Relaxed crystal structures

BiGa3O6 (P63/mmc), relaxed in r2SCAN+rVV10:
{"group": "P6_3/mmc", "cell": {"a": 7.369, "c": 4.405}, "sites": [["Bi", "2c", "1/3", "2/3", 0.25], ["Ga", "6h", 0.835, 0.67, 0.25], ["O", "6h", 0.1355, 0.271, 0.25], ["O", "6h", 0.5494, 0.0988, 0.25]]}

BiGa3O6 (Cmc21), relaxed in r2SCAN+rVV10:
{"group": "Cmc2_1", "cell": {"a": 5.935, "b": 31.871, "c": 8.147}, "sites": [["Bi", "4a", 0, 0.981, 0.329], ["Bi", "4a", 0, 0.1045, 0.1517], ["Bi", "4a", 0, 0.1444, 0.6558], ["Ga", "4a", 0, 0.2548, 0.794], ["Ga", "4a", 0, 0.2752, 0.1523], ["Ga", "4a", 0, 0.3999, 0.3287], ["Ga", "4a", 0, 0.3515, 0.8149], ["Ga", "4a", 0, 0.4757, 0.6567], ["Ga", "8b", 0.2569, 0.0628, 0.4935], ["Ga", "8b", 0.2575, 0.1875, -0.007], ["O", "4a", 0, 0.9743, 0.064], ["O", "4a", 0, 0.0984, 0.4194], ["O", "4a", 0, 0.151, 0.9191], ["O", "4a", 0, 0.2807, 0.5904], ["O", "4a", 0, 0.2244, 0.0456], ["O", "4a", 0, 0.3023, 0.9428], ["O", "4a", 0, 0.3448, 0.3915], ["O", "4a", 0, 0.4032, 0.907], ["O", "4a", 0, 0.438, 0.4919], ["O", "4a", 0, 0.5304, 0.5886], ["O", "8b", 0.2439, 0.0296, 0.287], ["O", "8b", 0.2408, 0.0957, 0.7], ["O", "8b", 0.243, 0.1519, 0.1907], ["O", "8b", 0.2458, 0.2184, 0.7764]]}

BiGa3O6 (Cmc21), relaxed in r2SCAN+rVV10:
{"group": "Cmc2_1", "cell": {"a": 5.925, "b": 32.739, "c": 7.946}, "sites": [["Bi", "4a", 0, 0.9793, 0.327], ["Bi", "4a", 0, 0.1061, 0.1659], ["Bi", "4a", 0, 0.1457, 0.6701], ["Ga", "4a", 0, 0.2615, 0.7674], ["Ga", "4a", 0, 0.2695, 0.1515], ["Ga", "4a", 0, 0.3961, 0.3476], ["Ga", "4a", 0, 0.353, 0.8438], ["Ga", "4a", 0, 0.4786, 0.6484], ["Ga", "8b", 0.2577, 0.0629, 0.4971], ["Ga", "8b", 0.251, 0.1885, -0.0033], ["O", "4a", 0, 0.0449, 0.3538], ["O", "4a", 0, 0.1692, 0.1367], ["O", "4a", 0, 0.0806, 0.6432], ["O", "4a", 0, 0.2087, 0.8534], ["O", "4a", 0, 0.2952, 0.3502], ["O", "4a", 0, 0.3004, 0.947], ["O", "4a", 0, 0.4125, 0.1269], ["O", "4a", 0, 0.3328, 0.6299], ["O", "4a", 0, 0.437, 0.4996], ["O", "4a", 0, 0.4607, 0.8672], ["O", "8b", 0.2436, 0.0113, 0.6314], ["O", "8b", 0.243, 0.1157, 0.3684], ["O", "8b", 0.2387, 0.1352, 0.8667], ["O", "8b", 0.2555, 0.2389, 0.1271]]}

BiGa3O6 (Pna21), relaxed in r2SCAN+rVV10:
{"group": "Pna2_1", "cell": {"a": 5.238, "b": 9.423, "c": 10.172}, "sites": [["Bi", "4a", 0.1455, 0.1378, 0.572], ["Ga", "4a", 0.6369, 0.0224, 0.7966], ["Ga", "4a", 0.1332, 0.1665, -0.0401], ["Ga", "4a", 0.7808, 0.1899, 0.2442], ["O", "4a", 0.9566, 0.3239, 0.3525], ["O", "4a", 0.5561, 0.5136, 0.4058], ["O", "4a", 0.6725, 0.0089, 0.1975], ["O", "4a", 0.0992, 0.1743, 0.1418], ["O", "4a", 0.7834, 0.1354, 0.6661], ["O", "4a", 0.4707, 0.165, 0.908]]}

LaGa3O6 (Pna21), relaxed in r2SCAN+rVV10:
{"group": "Pna2_1", "cell": {"a": 5.176, "b": 10.573, "c": 9.816}, "sites": [["La", "4a", 0.1733, 0.1296, 0.572], ["Ga", "4a", 0.621, 0.0717, 0.7971], ["Ga", "4a", 0.0817, 0.1715, -0.024], ["Ga", "4a", 0.7196, 0.1928, 0.2711], ["O", "4a", 0.9356, 0.2729, 0.3981], ["O", "4a", 0.6062, 0.5373, 0.4103], ["O", "4a", 0.633, 0.0279, 0.2288], ["O", "4a", 0.0496, 0.1836, 0.1594], ["O", "4a", 0.7288, 0.1573, 0.6467], ["O", "4a", 0.4126, 0.1843, 0.9058]]}

BiGa3O6 (C2/c), relaxed in r2SCAN+rVV10:
{"group": "C2/c", "cell": {"a": 10.231, "b": 8.764, "c": 5.487, "beta": 103.74}, "sites": [["Bi", "4e", 0, 0.1893, 0.25], ["Ga", "4e", 0, 0.5896, 0.25], ["Ga", "8f", 0.2159, 0.1018, 0.7835], ["O", "8f", 0.0982, 0.4102, 0.1195], ["O", "8f", 0.1265, 0.2745, 0.6473], ["O", "8f", 0.1443, 0.0409, 0.0416]]}

BiGa3O6 (C2/m), relaxed in r2SCAN+rVV10:
{"group": "C2/m", "cell": {"a": 22.903, "b": 5.934, "c": 11.297, "beta": 91.18}, "sites": [["Bi", "4i", 0.9578, 0, 0.2528], ["Bi", "4i", 0.1265, 0, 0.4105], ["Bi", "4i", 0.1268, 0, 0.0763], ["Ga", "4i", 0.297, 0, 0.7515], ["Ga", "4i", 0.2675, 0, 0.2302], ["Ga", "4i", 0.379, 0, 0.0981], ["Ga", "4i", 0.37, 0, 0.4213], ["Ga", "4i", 0.454, 0, 0.7429], ["Ga", "4g", 0, 0.2563, 0], ["Ga", "4h", 0, 0.2554, 0.5], ["Ga", "4e", 0.25, 0.25, 0], ["Ga", "4f", 0.25, 0.25, 0.5], ["O", "4i", 0.0178, 0, 0.1084], ["O", "4i", 0.055, 0, 0.5323], ["O", "4i", 0.197, 0, 0.9594], ["O", "4i", 0.2582, 0, 0.6106], ["O", "4i", 0.2391, 0, 0.3838], ["O", "4i", 0.3518, 0, 0.257], ["O", "4i", 0.3021, 0, 0.0478], ["O", "4i", 0.4447, 0, 0.4771], ["O", "4i", 0.3762, 0, 0.7498], ["O", "4i", 0.492, 0, 0.8871], ["O", "8j", 0.0169, 0.2424, 0.3295], ["O", "8j", 0.1644, 0.2454, 0.5219], ["O", "8j", 0.0851, 0.2444, 0.9564], ["O", "8j", 0.2235, 0.241, 0.1659]]}

BiGa3O6 (Pnma), relaxed in r2SCAN+rVV10:
{"group": "Pnma", "cell": {"a": 9.239, "b": 8.766, "c": 10.841}, "sites": [["Bi", "8d", 0.2427, 0.0524, 0.1545], ["Ga", "4c", 0.4101, 0.25, 0.4018], ["Ga", "4c", 0.4418, 0.25, 0.8713], ["Ga", "8d", 0.0675, 0.0876, 0.3954], ["Ga", "8d", 0.0825, 0.0875, 0.8939], ["O", "4c", 0.0286, 0.25, 0.7881], ["O", "4c", 0.1125, 0.25, 0.0208], ["O", "4c", 0.2011, 0.25, 0.3528], ["O", "4c", 0.4218, 0.25, 0.0639], ["O", "8d", 0.0309, 0.5839, 0.7851], ["O", "8d", 0.0773, 0.0794, 0.5753], ["O", "8d", 0.1168, 0.5787, 0.018], ["O", "8d", 0.2003, 0.5795, 0.3476]]}

BiGa3O6 (P21/c), relaxed in r2SCAN+rVV10:
{"group": "P2_1/a", "cell": {"a": 10.967, "b": 10.77, "c": 8.799, "beta": 122.44}, "sites": [["Bi", "4e", 0.7525, 0.649, 0.8889], ["Bi", "4e", 0.7577, 0.657, 0.2848], ["Ga", "4e", 0.4195, 0.1059, 0.3621], ["Ga", "4e", 0.4106, 0.0982, 0.6892], ["Ga", "4e", 0.4169, 0.1068, 0.0291], ["Ga", "4e", 0.4562, 0.6148, 0.3829], ["Ga", "4e", 0.4222, 0.6227, 0.6978], ["Ga", "4e", 0.4317, 0.6056, 0.0392], ["O", "4e", 0.2044, 0.153, 0.2153], ["O", "4e", 0.203, 0.155, 0.5565], ["O", "4e", 0.1977, 0.1443, 0.8801], ["O", "4e", 0.1144, 0.48, 0.1583], ["O", "4e", 0.1162, 0.4818, 0.4974], ["O", "4e", 0.1133, 0.4819, 0.8261], ["O", "4e", 0.5239, 0.7876, 0.4321], ["O", "4e", 0.5339, 0.7816, 0.7717], ["O", "4e", 0.5306, 0.7848, 0.1057], ["O", "4e", 0.4279, 0.4301, 0.3631], ["O", "4e", 0.4168, 0.4334, 0.7004], ["O", "4e", 0.4215, 0.4249, 0.03]]}

LaGa3O6 (C2/c), relaxed in r2SCAN+rVV10:
{"group": "C2/c", "cell": {"a": 10.231, "b": 8.967, "c": 5.503, "beta": 105.07}, "sites": [["La", "4e", 0, 0.1799, 0.25], ["Ga", "4e", 0, 0.5878, 0.25], ["Ga", "8f", 0.2181, 0.1024, 0.796], ["O", "8f", 0.0974, 0.4139, 0.117], ["O", "8f", 0.1309, 0.2744, 0.6685], ["O", "8f", 0.1393, 0.0269, 0.0326]]}

LaGa3O6 (Cmc21), relaxed in r2SCAN+rVV10:
{"group": "Cmc2_1", "cell": {"a": 5.909, "b": 31.36, "c": 8.397}, "sites": [["La", "4a", 0, 0.9753, 0.329], ["La", "4a", 0, 0.0969, 0.1691], ["La", "4a", 0, 0.1484, 0.6666], ["Ga", "4a", 0, 0.2547, 0.7883], ["Ga", "4a", 0, 0.2735, 0.1521], ["Ga", "4a", 0, 0.4022, 0.3344], ["Ga", "4a", 0, 0.3515, 0.8275], ["Ga", "4a", 0, 0.4728, 0.6718], ["Ga", "8b", 0.2557, 0.0619, 0.507], ["Ga", "8b", 0.2567, 0.1839, 0.0099], ["O", "4a", 0, 0.9794, 0.0592], ["O", "4a", 0, 0.0998, 0.4502], ["O", "4a", 0, 0.1473, 0.9358], ["O", "4a", 0, 0.2795, 0.5856], ["O", "4a", 0, 0.2219, 0.0495], ["O", "4a", 0, 0.2996, 0.9445], ["O", "4a", 0, 0.3458, 0.3967], ["O", "4a", 0, 0.3977, 0.9585], ["O", "4a", 0, 0.4348, 0.5111], ["O", "4a", 0, 0.5259, 0.5808], ["O", "8b", 0.2436, 0.0368, 0.2896], ["O", "8b", 0.234, 0.0867, 0.7278], ["O", "8b", 0.2505, 0.1515, 0.2044], ["O", "8b", 0.2395, 0.2157, 0.7663]]}

BiGa3O6 (Cmc21), relaxed in r2SCAN:
{"group": "Cmc2_1", "cell": {"a": 5.952, "b": 32.017, "c": 8.18}, "sites": [["Bi", "4a", 0, 0.9818, 0.329], ["Bi", "4a", 0, 0.1052, 0.1553], ["Bi", "4a", 0, 0.1438, 0.66], ["Ga", "4a", 0, 0.2546, 0.7953], ["Ga", "4a", 0, 0.275, 0.1536], ["Ga", "4a", 0, 0.3998, 0.3318], ["Ga", "4a", 0, 0.3512, 0.8175], ["Ga", "4a", 0, 0.4757, 0.6573], ["Ga", "8b", 0.2575, 0.0629, 0.4953], ["Ga", "8b", 0.2579, 0.1876, -0.005], ["O", "4a", 0, 0.9741, 0.0648], ["O", "4a", 0, 0.0983, 0.4222], ["O", "4a", 0, 0.1512, 0.9221], ["O", "4a", 0, 0.2808, 0.5929], ["O", "4a", 0, 0.2244, 0.047], ["O", "4a", 0, 0.3019, 0.9443], ["O", "4a", 0, 0.3448, 0.3946], ["O", "4a", 0, 0.4028, 0.9103], ["O", "4a", 0, 0.438, 0.4937], ["O", "4a", 0, 0.5302, 0.5884], ["O", "8b", 0.2449, 0.0298, 0.2881], ["O", "8b", 0.2419, 0.0955, 0.7024], ["O", "8b", 0.2439, 0.1521, 0.193], ["O", "8b", 0.2468, 0.2186, 0.7786]]}

BiGa3O6 (C2/c), relaxed in r2SCAN:
{"group": "C2/c", "cell": {"a": 10.261, "b": 8.802, "c": 5.506, "beta": 103.81}, "sites": [["Bi", "4e", 0, 0.1907, 0.25], ["Ga", "4e", 0, 0.5902, 0.25], ["Ga", "8f", 0.2153, 0.1013, 0.785], ["O", "8f", 0.0986, 0.4105, 0.1198], ["O", "8f", 0.1254, 0.273, 0.648], ["O", "8f", 0.145, 0.0415, 0.0441]]}

BiGa3O6 (Pbca), relaxed in r2SCAN+rVV10:
{"group": "Pbca", "cell": {"a": 19.888, "b": 8.787, "c": 5.438}, "sites": [["Bi", "8c", 0.3752, 0.4356, 0.3636], ["Ga", "8c", 0.3744, 0.6611, 0.8597], ["Ga", "8c", 0.2655, 0.3521, -0.0595], ["Ga", "8c", 0.4834, 0.3533, 0.8016], ["O", "8c", 0.175, 0.339, 0.0238], ["O", "8c", 0.3108, 0.5269, 0.0221], ["O", "8c", 0.3054, 0.2824, 0.6614], ["O", "8c", 0.5759, 0.3405, 0.8147], ["O", "8c", 0.4382, 0.5249, 0.704], ["O", "8c", 0.4472, 0.2092, 0.5926]]}

BiGa3O6 (Pbcm), relaxed in r2SCAN+rVV10:
{"group": "Pbcm", "cell": {"a": 4.971, "b": 6.996, "c": 12.436}, "sites": [["Bi", "4d", 0.0369, 0.1347, 0.25], ["Ga", "4a", 0, 0, 0], ["Ga", "8e", 0.49, 0.66, 0.605], ["O", "4c", 0.7906, 0.25, 0], ["O", "4d", 0.3524, 0.8019, 0.25], ["O", "8e", 0.1593, 0.0653, 0.6357], ["O", "8e", 0.3319, 0.09, 0.0772]]}

BiGa3O6 (Pbcm), relaxed in r2SCAN:
{"group": "Pbcm", "cell": {"a": 4.983, "b": 7.02, "c": 12.477}, "sites": [["Bi", "4d", 0.0345, 0.1324, 0.25], ["Ga", "4a", 0, 0, 0], ["Ga", "8e", 0.4899, 0.6607, 0.6051], ["O", "4c", 0.7893, 0.25, 0], ["O", "4d", 0.3522, 0.8013, 0.25], ["O", "8e", 0.1598, 0.0658, 0.6353], ["O", "8e", 0.3313, 0.0892, 0.0778]]}
